Relaxed surfaces of Sc5O (C2/c)

Miller indices refer to the conventional cell with roughly a = 8.6 Å, b = 7.7 Å, c = 8.5 Å, beta = 119.2°. A slab's termination, or an adsorbate's site, needn't be the most stable one. Unless it was free, the lattice is the bulk crystal's, which may come from another functional.

A (100) slab with N added as an adsorbate (1 N, 4 O and 20 Sc atoms, net moment 6 μB), relaxed in RPBE with the first 12 atoms held:
25
Lattice="7.7888 0 0 0 8.5749 0 0 0 21.8956" pbc="T T F"
Sc 4.257 2.199 6.184
Sc 3.532 6.487 6.184
Sc 2.265 0.458 7.766
Sc 5.524 4.745 7.766
O 0.076 0.07 7.922
Sc 7.345 2.188 7.944
O 7.713 4.357 7.922
Sc 0.444 6.475 7.944
Sc 2.125 3.857 8.086
Sc 5.664 8.145 8.086
Sc 4.41 2.136 9.197
Sc 3.379 6.423 9.197
Sc 0.43 0.114 10.187
Sc 7.433 4.388 10.222
Sc 6.049 6.826 11.324
Sc 3.62 0.057 11.428
Sc 4.174 4.352 11.42
O 3.967 2.202 11.476
Sc 1.74 2.412 11.53
O 3.815 6.46 11.456
Sc 6.153 1.935 11.62
Sc 1.605 6.347 11.716
N 1.683 0.134 12.058
Sc 7.473 4.414 13.232
Sc 0.12 0.059 13.296

A (100) slab with N added as an adsorbate (1 N, 4 O and 20 Sc atoms, net moment 5.3 μB), relaxed in RPBE with the first 12 atoms held:
25
Lattice="7.7888 0 0 0 8.5749 0 0 0 21.8956" pbc="T T F"
Sc 4.257 2.199 6.184
Sc 3.532 6.487 6.184
Sc 2.265 0.458 7.766
Sc 5.524 4.745 7.766
O 0.076 0.07 7.922
Sc 7.345 2.188 7.944
O 7.713 4.357 7.922
Sc 0.444 6.475 7.944
Sc 2.125 3.857 8.086
Sc 5.664 8.145 8.086
Sc 4.41 2.136 9.197
Sc 3.379 6.423 9.197
Sc 0.504 0.07 10.15
Sc 7.294 4.465 10.161
Sc 6.026 6.985 11.342
Sc 3.479 0.066 11.431
Sc 1.722 2.631 11.395
Sc 4.317 4.346 11.437
O 3.97 2.186 11.464
O 3.819 6.469 11.485
Sc 6.175 1.818 11.647
Sc 1.638 6.096 11.649
N 0.13 2.204 12.882
Sc 0.372 0.218 13.275
Sc 7.547 4.181 13.268

A (31-1) slab (8 O and 40 Sc atoms, net moment 12.5 μB), relaxed in r2SCAN with the first 21 atoms held:
48
Lattice="8.3359 0 0 -2.9073 11.065 0 0 0 25.0052" pbc="T T F"
Sc 2.464 8.906 10.526
Sc -0.592 9.276 10.562
Sc 0.595 3.271 10.761
O -1.361 7.155 10.927
Sc 5.019 11.039 11.093
Sc 6.206 5.035 11.292
Sc 3.15 5.405 11.328
Sc 2.615 1.068 11.497
Sc 5.14 7.961 11.753
O 3.742 9.54 12.253
Sc 5.252 0.055 12.753
Sc -0.558 6.948 13.008
Sc 7.242 2.611 13.177
Sc 4.187 2.981 13.214
Sc 2.466 8.041 13.412
O 3.417 0.86 13.578
Sc 1.461 4.744 13.744
Sc -0.259 9.805 13.943
Sc 5.021 10.175 13.979
Sc 4.486 5.838 14.149
Sc 1.583 1.666 14.404
Sc 0.687 4.635 7.802
Sc 0.752 8.469 7.835
Sc 7.436 1.813 8.135
Sc 5.895 4.354 8.148
Sc 4.428 9.714 8.219
Sc 1.693 0.299 8.512
O 5.305 2.367 8.469
Sc 3.275 6.427 8.537
Sc 4.694 0.303 8.706
Sc 6.24 7.343 8.911
Sc 3.243 3.135 9.027
O 1.895 4.805 9.549
Sc 0.53 6.43 10.158
Sc 5.747 2.224 10.619
O 0.193 3.259 14.97
Sc -1.204 4.837 15.54
Sc 4.204 0.632 15.574
Sc 5.933 7.756 15.717
Sc 7.157 1.68 16.026
Sc 0.671 7.575 16.056
O 5.241 5.639 16.191
Sc 4.525 3.566 16.323
Sc 3.276 9.378 16.466
Sc 1.408 3.52 16.728
Sc -1.648 10.672 16.677
Sc 3.416 6.328 16.984
O 2.223 7.881 17.271
